Relaxed point defects in CaSGeCl (P-3m1)

Each is one defect in a periodic cell, named by the atoms that it adds and removes. Nearby atoms may have rearranged, and its site needn't be the most stable one. Unless it was free, the lattice is the bulk crystal's, which may come from another functional.

Ca in place of one Ge atom (Ca15Cl14Ge13S14, charge -1, atomic moments summing to 0.6 μB), loosely relaxed in r2SCAN+rVV10:
56
Lattice="-8.2409 -7.1368 0 -10.3011 3.5684 0 0 0 -13.7961" pbc="T T T"
Cl -10.316 -5.982 -12.389
Cl -16.5 -2.369 -12.378
Cl -12.304 -2.439 -12.353
Cl -8.259 -2.399 -12.375
Cl -6.192 1.179 -12.381
Cl -10.307 1.254 -12.354
Cl -4.239 -2.447 -12.327
Ca -14.432 -3.56 -11.007
Ca -12.376 -0.019 -11.047
Ca -8.266 -0.013 -10.994
Ca -4.132 -0.033 -10.997
Ca -8.248 -7.051 -10.862
Ca -10.221 -3.65 -10.861
Ca -6.329 -3.65 -10.805
S -12.42 -4.781 -9.529
S -2.092 -1.256 -9.536
S -14.393 -1.197 -9.519
S -10.339 -1.17 -9.53
S -6.189 -1.166 -9.507
S -8.208 2.336 -9.523
S -8.311 -4.821 -9.343
Ge -12.318 -4.754 -7.3
Ge -14.429 -1.242 -7.282
Ge -6.231 -1.199 -7.27
Ge -2.091 -1.155 -7.302
Ge -10.255 -1.112 -7.29
Ge -8.157 2.406 -7.283
Ge -10.165 -5.864 -6.805
Ge -8.29 -2.502 -6.721
Ge -16.608 -2.326 -6.741
Ge -4.15 -2.395 -6.595
Ge -12.31 -2.343 -6.601
Ge -10.278 1.271 -6.611
Ge -6.121 1.167 -6.543
Ca -8.209 -4.73 -5.023
S -10.385 -5.981 -4.315
S -16.37 -2.43 -4.254
S -12.348 -2.392 -4.339
S -4.14 -2.369 -4.335
S -10.274 1.212 -4.345
S -6.168 1.2 -4.299
S -8.234 -2.246 -4.238
Ca -12.35 0.007 -2.953
Ca -14.379 -3.578 -2.822
Ca -4.131 -0.005 -2.842
Ca -8.231 0.054 -2.818
Ca -10.403 -3.467 -2.713
Ca -6.038 -3.502 -2.68
Ca -10.304 3.435 -2.723
Cl -8.238 -4.757 -1.613
Cl -12.372 -4.785 -1.399
Cl -2.11 -1.258 -1.434
Cl -14.3 -1.196 -1.415
Cl -10.334 -1.081 -1.418
Cl -6.167 -1.126 -1.389
Cl -8.191 2.383 -1.384

Ca in place of one S atom (Ca15Cl14Ge14S13, charge +2), relaxed in r2SCAN+rVV10:
56
Lattice="-8.2409 -7.1368 0 -10.3011 3.5684 0 0 0 -13.7961" pbc="T T T"
Ca -8.205 -7.087 -13.677
Cl -12.395 -2.291 -12.308
Cl -4.052 -2.265 -12.33
Cl -6.193 1.252 -12.298
Cl -8.219 -2.417 -12.216
Cl -10.031 -5.917 -12.004
Cl -16.732 -2.333 -11.989
Cl -10.286 1.502 -12.04
Ca -14.381 -3.542 -10.853
Ca -10.382 -3.398 -10.909
Ca -6.055 -3.38 -10.904
Ca -4.155 0.064 -10.852
Ca -8.182 0.03 -10.845
Ca -12.389 0.051 -10.84
Ca -8.235 -6.961 -10.06
S -12.305 -4.699 -9.444
S -14.46 -1.143 -9.447
S -10.286 -1.12 -9.449
S -6.162 -1.143 -9.369
S -2.188 -1.194 -9.346
S -8.107 2.361 -9.344
Ge -8.266 -4.757 -7.7
Ge -12.353 -4.769 -7.192
Ge -14.455 -1.175 -7.194
Ge -10.302 -1.215 -7.199
Ge -6.208 -1.206 -7.116
Ge -2.089 -1.166 -7.101
Ge -8.215 2.406 -7.099
Ge -10.218 -5.845 -6.578
Ge -8.248 -2.477 -6.552
Ge -16.569 -2.27 -6.584
Ge -12.381 -2.354 -6.5
Ge -10.291 1.184 -6.509
Ge -4.115 -2.352 -6.405
Ge -6.165 1.205 -6.426
S -10.408 -5.83 -4.332
S -8.237 -2.464 -4.298
S -12.373 -2.33 -4.261
S -16.382 -2.25 -4.339
S -10.311 1.06 -4.272
S -4.071 -2.325 -4.168
S -6.205 1.233 -4.191
Ca -8.24 -7.1 -3.377
Ca -14.395 -3.506 -2.806
Ca -10.341 -3.517 -2.821
Ca -6.144 -3.516 -2.803
Ca -8.237 -0.083 -2.84
Ca -4.153 0.075 -2.775
Ca -12.363 -0.031 -2.737
Cl -8.242 -4.921 -1.472
Cl -1.87 -1.032 -1.455
Cl -8.417 2.499 -1.485
Cl -12.343 -4.712 -1.353
Cl -6.19 -1.168 -1.367
Cl -14.464 -1.184 -1.333
Cl -10.27 -1.173 -1.342

Ca in place of one Cl atom (Ca15Cl13Ge14S14, charge +1), relaxed in r2SCAN+rVV10:
56
Lattice="-8.2409 -7.1368 0 -10.3011 3.5684 0 0 0 -13.7961" pbc="T T T"
Cl -12.296 -2.434 -12.35
Cl -4.206 -2.407 -12.359
Cl -6.198 1.184 -12.41
Cl -10.218 -5.901 -12.317
Cl -8.242 -2.502 -12.322
Cl -16.598 -2.324 -12.333
Cl -10.283 1.265 -12.349
Ca -12.368 0.003 -11.056
Ca -14.371 -3.602 -10.996
Ca -4.183 -0.035 -10.993
Ca -8.249 0.052 -10.979
Ca -10.368 -3.532 -10.722
Ca -6.117 -3.541 -10.742
Ca -10.306 3.486 -10.73
S -12.414 -4.837 -9.497
S -8.241 -4.765 -9.451
S -14.348 -1.249 -9.532
S -2.154 -1.227 -9.528
S -10.308 -1.097 -9.516
S -6.222 -1.128 -9.499
S -8.153 2.37 -9.49
Ge -14.433 -1.188 -7.287
Ge -10.302 -1.214 -7.273
Ge -2.069 -1.21 -7.281
Ge -12.383 -4.768 -7.247
Ge -8.249 -4.773 -7.205
Ge -6.196 -1.166 -7.25
Ge -8.243 2.367 -7.243
Ge -16.472 -2.375 -6.568
Ge -12.376 -2.359 -6.571
Ge -8.235 -2.362 -6.563
Ge -4.122 -2.352 -6.569
Ge -10.299 1.174 -6.573
Ge -10.316 -5.947 -6.537
Ge -6.185 1.22 -6.493
S -10.286 -5.94 -4.308
S -16.432 -2.384 -4.341
S -12.412 -2.356 -4.341
S -8.244 -2.341 -4.337
S -4.063 -2.337 -4.338
S -10.304 1.128 -4.342
S -6.164 1.189 -4.264
Ca -10.339 -3.525 -2.996
Ca -6.146 -3.543 -3.012
Ca -10.273 3.52 -3.008
Ca -14.419 -3.565 -2.812
Ca -12.363 0.001 -2.821
Ca -8.232 -0.005 -2.818
Ca -4.087 0.015 -2.809
Cl -14.478 -1.158 -1.453
Cl -6.169 -1.248 -1.463
Cl -8.281 2.41 -1.45
Cl -12.302 -4.72 -1.44
Cl -10.296 -1.233 -1.444
Cl -1.991 -1.167 -1.445
Ca -8.271 -4.763 -0.045

Ca in place of one Cl atom (Ca15Cl13Ge14S14, charge +3), loosely relaxed in r2SCAN+rVV10:
56
Lattice="-8.2409 -7.1368 0 -10.3011 3.5684 0 0 0 -13.7961" pbc="T T T"
Cl -10.181 -5.875 -12.388
Cl -8.257 -2.536 -12.391
Cl -16.641 -2.29 -12.411
Cl -6.187 1.183 -12.403
Cl -12.331 -2.437 -12.344
Cl -4.188 -2.383 -12.346
Cl -10.275 1.24 -12.347
Ca -14.373 -3.606 -10.957
Ca -12.366 -0.003 -11.038
Ca -8.245 0.059 -10.95
Ca -4.181 -0.034 -10.949
Ca -10.392 -3.548 -10.733
Ca -6.124 -3.509 -10.747
Ca -10.283 3.481 -10.746
S -8.242 -4.762 -9.466
S -14.385 -1.227 -9.519
S -2.112 -1.212 -9.516
S -10.298 -1.138 -9.508
S -12.414 -4.836 -9.437
S -6.227 -1.119 -9.442
S -8.159 2.375 -9.443
Ge -14.439 -1.197 -7.288
Ge -10.302 -1.209 -7.276
Ge -2.057 -1.193 -7.286
Ge -12.384 -4.779 -7.194
Ge -8.243 -4.769 -7.234
Ge -6.184 -1.176 -7.198
Ge -8.222 2.355 -7.199
Ge -12.394 -2.34 -6.576
Ge -4.078 -2.346 -6.57
Ge -10.293 1.158 -6.573
Ge -10.29 -5.927 -6.522
Ge -16.481 -2.372 -6.524
Ge -8.226 -2.374 -6.517
Ge -6.17 1.202 -6.417
S -12.757 -2.163 -4.365
S -3.747 -2.141 -4.357
S -10.278 0.75 -4.363
S -10.263 -5.887 -4.267
S -16.543 -2.378 -4.27
S -8.203 -2.436 -4.263
S -6.179 1.194 -4.182
Ca -10.622 -3.34 -3.356
Ca -5.824 -3.406 -3.335
Ca -10.327 3.183 -3.344
Ca -14.503 -3.576 -2.719
Ca -8.184 -0.07 -2.719
Ca -4.079 0.085 -2.722
Ca -12.356 0.006 -2.615
Cl -12.163 -4.605 -1.481
Cl -6.136 -1.42 -1.476
Cl -8.454 2.462 -1.481
Cl -10.246 -1.422 -1.444
Cl -14.631 -1.116 -1.438
Cl -1.876 -1.019 -1.441
Ca -8.279 -4.75 -0.026

Ca in place of one Cl atom (Ca15Cl13Ge14S14, charge +2, atomic moments summing to 0.2 μB), loosely relaxed in r2SCAN+rVV10:
56
Lattice="-8.2409 -7.1368 0 -10.3011 3.5684 0 0 0 -13.7961" pbc="T T T"
Cl -12.304 -2.437 -12.351
Cl -4.199 -2.402 -12.355
Cl -16.607 -2.32 -12.35
Cl -6.186 1.184 -12.412
Cl -10.285 1.265 -12.353
Cl -10.202 -5.892 -12.336
Cl -8.248 -2.516 -12.346
Ca -12.364 -0.002 -11.053
Ca -14.371 -3.604 -10.986
Ca -4.179 -0.036 -10.98
Ca -8.246 0.059 -10.982
Ca -10.377 -3.531 -10.723
Ca -6.109 -3.53 -10.735
Ca -10.304 3.479 -10.725
S -12.412 -4.836 -9.478
S -8.239 -4.762 -9.462
S -14.35 -1.246 -9.518
S -2.146 -1.231 -9.513
S -10.298 -1.104 -9.512
S -6.226 -1.12 -9.481
S -8.155 2.372 -9.478
Ge -14.427 -1.206 -7.282
Ge -10.311 -1.192 -7.276
Ge -2.077 -1.203 -7.276
Ge -12.388 -4.779 -7.235
Ge -8.249 -4.765 -7.223
Ge -6.193 -1.178 -7.24
Ge -8.23 2.358 -7.235
Ge -10.308 -5.937 -6.557
Ge -16.473 -2.374 -6.559
Ge -12.372 -2.359 -6.572
Ge -8.24 -2.355 -6.558
Ge -4.111 -2.364 -6.57
Ge -10.299 1.188 -6.572
Ge -6.177 1.201 -6.466
S -10.318 -5.952 -4.323
S -16.448 -2.387 -4.324
S -12.498 -2.294 -4.345
S -8.231 -2.349 -4.323
S -3.987 -2.297 -4.343
S -10.297 1.031 -4.345
S -6.176 1.194 -4.238
Ca -10.416 -3.487 -3.119
Ca -6.057 -3.501 -3.103
Ca -10.294 3.432 -3.123
Ca -14.426 -3.568 -2.776
Ca -8.226 -0.006 -2.778
Ca -4.11 0.019 -2.782
Ca -12.359 0.007 -2.75
Cl -12.233 -4.701 -1.451
Cl -6.182 -1.304 -1.451
Cl -8.334 2.457 -1.454
Cl -10.272 -1.302 -1.444
Cl -14.53 -1.148 -1.438
Cl -1.958 -1.096 -1.447
Ca -8.263 -4.766 -0.012

Ge in place of one S atom (Ca14Cl14Ge15S13, charge +2), loosely relaxed in r2SCAN+rVV10:
56
Lattice="-8.2409 -7.1368 0 -10.3011 3.5684 0 0 0 -13.7961" pbc="T T T"
Ca -6.289 -3.614 -13.379
Cl -16.567 -2.582 -12.366
Cl -8.476 -2.363 -12.354
Cl -12.615 -2.364 -12.3
Cl -4.142 -2.372 -12.303
Cl -10.402 0.981 -12.298
Cl -10.307 -5.954 -12.221
Cl -6.274 1.084 -12.215
Ca -10.373 3.34 -11.054
Ca -10.554 -3.542 -11.047
Ca -4.204 -0.057 -10.854
Ca -14.552 -3.649 -10.843
Ca -8.329 -0.092 -10.816
Ca -12.506 -0.05 -10.822
Ge -6.676 -3.866 -9.843
S -2.093 -1.203 -9.451
S -12.437 -4.786 -9.425
S -6.259 -1.525 -9.376
S -10.422 -1.313 -9.416
S -14.762 -1.144 -9.37
S -8.369 2.329 -9.411
Ge -8.029 -4.648 -7.548
Ge -12.272 -4.731 -7.184
Ge -10.246 -1.178 -7.178
Ge -1.96 -1.142 -7.212
Ge -8.181 2.422 -7.17
Ge -14.384 -1.155 -7.116
Ge -6.136 -1.183 -7.118
Ge -10.117 -5.839 -6.634
Ge -8.188 -2.375 -6.484
Ge -16.452 -2.309 -6.473
Ge -4.011 -2.295 -6.481
Ge -10.215 1.226 -6.459
Ge -6.096 1.245 -6.468
Ge -12.297 -2.331 -6.446
S -10.179 -5.877 -4.374
S -16.492 -2.497 -4.257
S -8.352 -2.335 -4.266
S -4.013 -2.323 -4.252
S -12.455 -2.346 -4.213
S -10.326 1.15 -4.234
S -6.188 1.134 -4.232
Ca -6.19 -3.567 -3.21
Ca -10.358 -3.554 -2.823
Ca -4.037 0.048 -2.844
Ca -10.307 3.527 -2.803
Ca -14.447 -3.63 -2.744
Ca -12.358 0.018 -2.705
Ca -8.276 -0.014 -2.741
Cl -12.341 -4.778 -1.372
Cl -8.101 -4.663 -1.423
Cl -6.159 -1.417 -1.401
Cl -10.328 -1.232 -1.367
Cl -14.657 -1.101 -1.39
Cl -2.059 -1.133 -1.364
Cl -8.264 2.349 -1.362

Ge in place of one S atom (Ca14Cl14Ge15S13, charge -2), loosely relaxed in r2SCAN+rVV10:
56
Lattice="-8.2409 -7.1368 0 -10.3011 3.5684 0 0 0 -13.7961" pbc="T T T"
Cl -12.506 -2.17 -12.375
Cl -4.031 -2.169 -12.402
Cl -8.256 -2.131 -12.421
Cl -10.241 -5.822 -12.314
Cl -16.516 -2.288 -12.282
Cl -6.176 1.34 -12.324
Cl -10.287 1.522 -12.205
Ca -6.107 -3.355 -11.098
Ca -10.394 -3.342 -11.108
Ca -14.45 -3.444 -10.88
Ca -12.351 0.223 -10.927
Ca -8.257 0.162 -10.898
Ca -4.076 0.18 -10.943
Ca -8.24 -6.728 -10.601
S -12.354 -4.62 -9.476
S -14.413 -1.055 -9.485
S -10.386 -0.995 -9.515
S -6.084 -0.981 -9.521
S -2.08 -1.021 -9.404
S -8.238 2.509 -9.39
Ge -8.254 -3.992 -9.336
Ge -8.245 -5.218 -7.286
Ge -14.479 -1.378 -7.254
Ge -10.278 -1.382 -7.286
Ge -6.23 -1.422 -7.306
Ge -12.342 -4.901 -7.238
Ge -2.112 -1.365 -7.178
Ge -8.199 2.161 -7.164
Ge -8.251 -2.805 -7.149
Ge -4.171 -2.566 -6.551
Ge -12.38 -2.5 -6.564
Ge -16.487 -2.624 -6.451
Ge -10.31 1.017 -6.528
Ge -6.135 0.96 -6.542
Ge -10.308 -6.138 -6.433
S -8.244 -2.327 -4.389
S -12.381 -2.377 -4.317
S -4.124 -2.357 -4.31
S -10.312 1.198 -4.284
S -6.139 1.192 -4.297
S -10.302 -5.967 -4.198
S -16.429 -2.402 -4.223
Ca -10.201 -3.49 -2.928
Ca -6.279 -3.5 -2.941
Ca -8.233 -0.083 -2.903
Ca -12.389 -0.004 -2.855
Ca -18.507 -3.58 -2.787
Ca -14.391 -3.585 -2.796
Ca -4.114 0.004 -2.795
Cl -14.488 -1.153 -1.475
Cl -8.229 -4.753 -1.42
Cl -12.287 -4.716 -1.434
Cl -10.351 -1.156 -1.425
Cl -6.152 -1.181 -1.417
Cl -2.039 -1.214 -1.429
Cl -8.206 2.308 -1.437

Ge in place of one S atom (Ca14Cl14Ge15S13, charge -4), loosely relaxed in r2SCAN+rVV10:
56
Lattice="-8.2409 -7.1368 0 -10.3011 3.5684 0 0 0 -13.7961" pbc="T T T"
Cl -12.448 -2.255 -12.357
Cl -8.276 -2.245 -12.422
Cl -4.089 -2.226 -12.399
Cl -16.527 -2.355 -12.255
Cl -6.17 1.274 -12.324
Cl -10.301 1.394 -12.26
Cl -10.309 -5.878 -12.247
Ca -10.348 -3.412 -10.958
Ca -6.138 -3.422 -11.028
Ca -14.422 -3.5 -10.871
Ca -8.238 0.058 -10.877
Ca -12.404 0.155 -10.896
Ca -4.182 0.074 -10.812
Ca -8.278 -7.018 -10.657
S -10.397 -1.015 -9.561
S -14.439 -1.131 -9.483
S -12.341 -4.665 -9.445
S -6.213 -1.161 -9.437
S -2.203 -1.122 -9.404
S -8.128 2.385 -9.418
Ge -8.175 -4.284 -9.21
Ge -8.159 -6.222 -7.765
Ge -12.358 -4.713 -7.175
Ge -8.789 -3.216 -7.173
Ge -14.495 -1.25 -7.208
Ge -10.255 -1.141 -7.246
Ge -6.625 -1.672 -7.104
Ge -2.285 -0.989 -7.089
Ge -8.038 2.129 -7.138
Ge -4.301 -2.412 -6.619
Ge -12.371 -2.275 -6.608
Ge -6.018 0.804 -6.55
Ge -10.377 1.325 -6.644
Ge -10.064 -5.45 -6.455
Ge -16.374 -2.628 -6.509
S -16.436 -2.318 -4.269
S -12.309 -2.309 -4.326
S -4.111 -2.309 -4.32
S -10.256 1.295 -4.336
S -6.121 1.263 -4.295
S -10.232 -5.82 -4.216
S -8.159 -2.266 -4.244
Ca -12.338 0.094 -2.957
Ca -8.185 -7.081 -2.853
Ca -14.359 -3.503 -2.889
Ca -10.144 -3.406 -2.88
Ca -6.207 -3.436 -2.892
Ca -8.2 0.016 -2.919
Ca -4.074 0.079 -2.889
Cl -12.283 -4.648 -1.451
Cl -14.386 -1.104 -1.473
Cl -2.029 -1.131 -1.455
Cl -8.167 -4.738 -1.371
Cl -6.082 -1.066 -1.391
Cl -10.341 -1.026 -1.422
Cl -8.168 2.424 -1.441

Ge in place of one S atom (Ca14Cl14Ge15S13, charge +1, atomic moments summing to 0.5 μB), loosely relaxed in r2SCAN+rVV10:
56
Lattice="-8.2409 -7.1368 0 -10.3011 3.5684 0 0 0 -13.7961" pbc="T T T"
Ca -6.262 -3.617 -13.285
Cl -16.52 -2.622 -12.37
Cl -8.482 -2.325 -12.368
Cl -4.06 -2.315 -12.355
Cl -12.467 -2.369 -12.251
Cl -10.326 1.156 -12.259
Cl -10.206 -5.897 -12.178
Cl -6.198 1.133 -12.235
Ca -10.432 -3.536 -10.878
Ca -12.407 0.017 -10.866
Ca -8.267 -0.043 -10.858
Ca -4.116 0.003 -10.867
Ca -10.302 3.467 -10.855
Ca -14.463 -3.609 -10.836
Ge -6.454 -3.727 -9.883
S -12.396 -4.775 -9.38
S -6.154 -1.385 -9.414
S -10.364 -1.217 -9.426
S -2.077 -1.183 -9.413
S -14.594 -1.093 -9.411
S -8.257 2.322 -9.404
Ge -8.167 -4.744 -7.82
Ge -10.289 -1.219 -7.174
Ge -2.055 -1.155 -7.158
Ge -8.258 2.394 -7.152
Ge -12.319 -4.811 -7.119
Ge -14.44 -1.202 -7.133
Ge -6.2 -1.211 -7.137
Ge -8.24 -2.491 -6.609
Ge -16.579 -2.31 -6.599
Ge -10.146 -5.862 -6.489
Ge -12.356 -2.391 -6.463
Ge -4.09 -2.35 -6.478
Ge -10.305 1.188 -6.468
Ge -6.184 1.209 -6.461
S -8.384 -2.422 -4.358
S -16.57 -2.483 -4.348
S -10.285 -5.945 -4.211
S -12.459 -2.357 -4.216
S -4.061 -2.331 -4.24
S -6.204 1.102 -4.218
S -10.35 1.152 -4.231
Ca -6.231 -3.596 -3.215
Ca -14.502 -3.628 -2.825
Ca -10.381 -3.579 -2.803
Ca -8.306 -0.068 -2.824
Ca -4.1 0.015 -2.762
Ca -10.325 3.524 -2.784
Ca -12.387 0.006 -2.733
Cl -12.423 -4.749 -1.368
Cl -8.089 -4.664 -1.389
Cl -6.228 -1.451 -1.398
Cl -10.34 -1.229 -1.388
Cl -14.682 -1.125 -1.396
Cl -8.269 2.301 -1.412
Cl -2.075 -1.179 -1.345

Ge in place of one S atom (Ca14Cl14Ge15S13, charge -1, atomic moments summing to 0.5 μB), loosely relaxed in r2SCAN+rVV10:
56
Lattice="-8.2409 -7.1368 0 -10.3011 3.5684 0 0 0 -13.7961" pbc="T T T"
Cl -10.334 -5.879 -12.363
Cl -16.451 -2.353 -12.396
Cl -12.502 -2.183 -12.358
Cl -8.25 -2.198 -12.44
Cl -4.002 -2.203 -12.374
Cl -10.294 1.331 -12.291
Cl -6.172 1.28 -12.307
Ca -6.085 -3.455 -11.165
Ca -10.409 -3.406 -11.138
Ca -8.234 -6.959 -10.933
Ca -14.452 -3.48 -10.889
Ca -8.236 0.095 -10.92
Ca -4.117 0.116 -10.891
Ca -12.341 0.158 -10.873
S -12.372 -4.653 -9.484
Ge -8.253 -4.309 -9.511
S -14.406 -1.087 -9.495
S -10.311 -1.088 -9.496
S -6.17 -1.138 -9.504
S -8.279 2.477 -9.452
S -2.04 -1.032 -9.433
Ge -8.277 -4.892 -7.286
Ge -14.481 -1.289 -7.259
Ge -10.3 -1.303 -7.265
Ge -6.213 -1.311 -7.264
Ge -12.358 -4.835 -7.245
Ge -2.073 -1.265 -7.199
Ge -8.245 2.304 -7.214
Ge -12.387 -2.438 -6.554
Ge -6.175 1.1 -6.554
Ge -10.287 -6.004 -6.46
Ge -16.54 -2.454 -6.476
Ge -8.25 -2.536 -6.531
Ge -4.132 -2.467 -6.549
Ge -10.295 1.104 -6.538
S -12.345 -2.383 -4.309
S -4.131 -2.372 -4.304
S -8.237 -2.348 -4.275
S -10.284 1.198 -4.294
S -6.16 1.18 -4.303
S -10.309 -5.949 -4.218
S -16.434 -2.384 -4.232
Ca -12.361 0.001 -2.87
Ca -18.519 -3.567 -2.813
Ca -14.394 -3.581 -2.829
Ca -10.281 -3.556 -2.825
Ca -6.184 -3.566 -2.837
Ca -8.231 0.002 -2.832
Ca -4.113 -0.008 -2.813
Cl -14.405 -1.176 -1.452
Cl -8.229 -4.753 -1.414
Cl -12.347 -4.747 -1.42
Cl -10.319 -1.172 -1.444
Cl -6.166 -1.191 -1.43
Cl -2.038 -1.216 -1.446
Cl -8.214 2.359 -1.43

Ge in place of one S atom (Ca14Cl14Ge15S13, charge -3, atomic moments summing to 0.5 μB), relaxed in r2SCAN+rVV10:
56
Lattice="-8.2409 -7.1368 0 -10.3011 3.5684 0 0 0 -13.7961" pbc="T T T"
Cl -12.449 -2.302 -12.367
Cl -4.148 -2.29 -12.407
Cl -8.267 -2.24 -12.419
Cl -10.222 -5.869 -12.257
Cl -6.186 1.246 -12.325
Cl -10.311 1.339 -12.259
Cl -16.562 -2.381 -12.23
Ca -6.191 -3.466 -11.012
Ca -10.33 -3.413 -11.005
Ca -14.419 -3.536 -10.856
Ca -12.433 0.091 -10.922
Ca -8.259 0.058 -10.878
Ca -4.13 0.06 -10.903
Ca -8.276 -7.073 -10.641
S -12.283 -4.7 -9.477
S -14.494 -1.158 -9.481
S -2.192 -1.195 -9.483
S -10.404 -1.059 -9.518
S -6.188 -1.145 -9.469
S -8.149 2.366 -9.413
Ge -8.235 -4.074 -8.977
Ge -8.288 -6.128 -7.738
Ge -12.158 -4.801 -7.204
Ge -6.312 -1.474 -7.187
Ge -14.58 -1.258 -7.209
Ge -10.462 -1.106 -7.236
Ge -2.092 -0.813 -7.186
Ge -8.054 2.119 -7.147
Ge -8.597 -2.641 -6.787
Ge -12.496 -2.386 -6.615
Ge -4.097 -2.418 -6.635
Ge -5.959 0.941 -6.571
Ge -10.375 1.286 -6.61
Ge -16.465 -2.645 -6.541
Ge -9.791 -4.898 -6.286
S -8.217 -2.32 -4.357
S -16.491 -2.375 -4.299
S -12.339 -2.366 -4.341
S -4.115 -2.345 -4.332
S -10.297 1.243 -4.321
S -6.136 1.218 -4.321
S -10.254 -5.896 -4.219
Ca -6.194 -3.502 -2.961
Ca -14.401 -3.544 -2.9
Ca -10.231 -3.514 -2.855
Ca -12.372 0.032 -2.936
Ca -8.235 0.002 -2.943
Ca -4.085 0.035 -2.895
Ca -8.226 -7.108 -2.826
Cl -14.44 -1.162 -1.487
Cl -10.323 -1.117 -1.453
Cl -6.158 -1.145 -1.47
Cl -8.191 2.374 -1.454
Cl -12.347 -4.705 -1.434
Cl -8.159 -4.708 -1.403
Cl -2.054 -1.183 -1.44

Ge in place of one Cl atom (Ca14Cl13Ge15S14, charge +3), loosely relaxed in r2SCAN+rVV10:
56
Lattice="-8.2409 -7.1368 0 -10.3011 3.5684 0 0 0 -13.7961" pbc="T T T"
Cl -10.32 -5.967 -12.368
Cl -16.452 -2.391 -12.366
Cl -8.246 -2.348 -12.365
Cl -12.425 -2.366 -12.312
Cl -4.071 -2.331 -12.317
Cl -10.28 1.122 -12.315
Cl -6.179 1.195 -12.293
Ca -10.326 -3.58 -11.031
Ca -6.174 -3.536 -11.034
Ca -10.272 3.546 -11.032
Ca -14.434 -3.565 -10.889
Ca -12.358 -0.001 -10.925
Ca -8.23 -0.013 -10.89
Ca -4.107 0.015 -10.897
S -8.236 -4.76 -9.557
S -10.316 -1.274 -9.456
S -1.977 -1.165 -9.46
S -14.482 -1.131 -9.46
S -12.347 -4.742 -9.392
S -6.159 -1.204 -9.396
S -8.257 2.378 -9.391
Ge -8.265 -4.787 -7.371
Ge -14.443 -1.166 -7.26
Ge -10.356 -1.237 -7.254
Ge -2.041 -1.241 -7.261
Ge -12.422 -4.766 -7.181
Ge -6.164 -1.183 -7.183
Ge -8.253 2.312 -7.18
Ge -10.301 -5.942 -6.624
Ge -16.516 -2.381 -6.625
Ge -8.242 -2.407 -6.635
Ge -12.441 -2.358 -6.502
Ge -4.081 -2.334 -6.49
Ge -10.297 1.113 -6.498
Ge -6.191 1.188 -6.387
S -10.084 -5.781 -4.269
S -8.188 -2.633 -4.277
S -16.72 -2.263 -4.266
S -12.933 -2.14 -4.297
S -3.656 -1.995 -4.289
S -10.216 0.604 -4.289
S -6.18 1.198 -4.136
Ge -8.239 -4.743 -3.271
Ca -5.625 -3.292 -3.075
Ca -10.809 -3.206 -3.119
Ca -10.322 2.962 -3.068
Ca -14.597 -3.585 -2.578
Ca -8.124 -0.15 -2.585
Ca -4.039 0.185 -2.586
Ca -12.359 0.01 -2.53
Cl -12.336 -4.542 -1.388
Cl -10.282 -1.301 -1.358
Cl -5.999 -1.278 -1.374
Cl -8.395 2.278 -1.366
Cl -14.517 -1.142 -1.343
Cl -1.965 -1.11 -1.348

Ge in place of one Cl atom (Ca14Cl13Ge15S14, charge -1, atomic moments summing to 0.9 μB), loosely relaxed in r2SCAN+rVV10:
56
Lattice="-8.2409 -7.1368 0 -10.3011 3.5684 0 0 0 -13.7961" pbc="T T T"
Cl -10.299 -5.95 -12.371
Cl -16.423 -2.402 -12.381
Cl -8.247 -2.4 -12.358
Cl -10.324 1.169 -12.377
Cl -12.303 -2.417 -12.336
Cl -4.142 -2.394 -12.348
Cl -6.158 1.192 -12.349
Ca -18.508 -3.571 -10.997
Ca -14.386 -3.576 -10.957
Ca -6.182 -3.594 -10.954
Ca -12.358 -0.024 -10.977
Ca -8.241 0 -10.984
Ca -4.12 -0.02 -10.967
Ca -10.269 -3.608 -10.912
S -14.415 -1.189 -9.553
S -2.03 -1.193 -9.558
S -8.225 2.371 -9.572
S -12.342 -4.796 -9.504
S -8.196 -4.803 -9.481
S -10.287 -1.22 -9.513
S -6.193 -1.193 -9.52
Ge -12.337 -4.78 -7.258
Ge -14.532 -1.296 -7.301
Ge -10.288 -1.222 -7.267
Ge -6.179 -1.207 -7.274
Ge -2.061 -1.229 -7.316
Ge -8.223 2.486 -7.321
Ge -8.103 -4.873 -7.215
Ge -10.247 1.199 -6.659
Ge -10.246 -5.959 -6.574
Ge -12.399 -2.352 -6.605
Ge -8.209 -2.434 -6.564
Ge -4.105 -2.428 -6.64
Ge -6.195 1.221 -6.591
Ge -16.412 -2.412 -6.098
S -12.535 -2.438 -4.36
S -4.01 -2.246 -4.395
S -10.269 1.097 -4.407
S -10.226 -5.973 -4.322
S -8.137 -2.431 -4.313
S -6.271 1.329 -4.345
S -6.768 -5.597 -3.068
Ca -10.349 -3.533 -2.986
Ca -12.347 -0.062 -2.985
Ca -4.152 0.187 -2.96
Ca -8.229 -0.054 -2.943
Ca -14.692 -3.45 -2.723
Ca -5.896 -3.187 -2.686
Ca -10.531 3.187 -2.698
Cl -12.436 -4.626 -1.523
Cl -10.306 -1.19 -1.545
Cl -2.369 -1.327 -1.438
Cl -14.204 -1.079 -1.367
Cl -6.129 -0.884 -1.39
Cl -8.318 2.12 -1.373
Ge -8.06 -4.838 -1.239
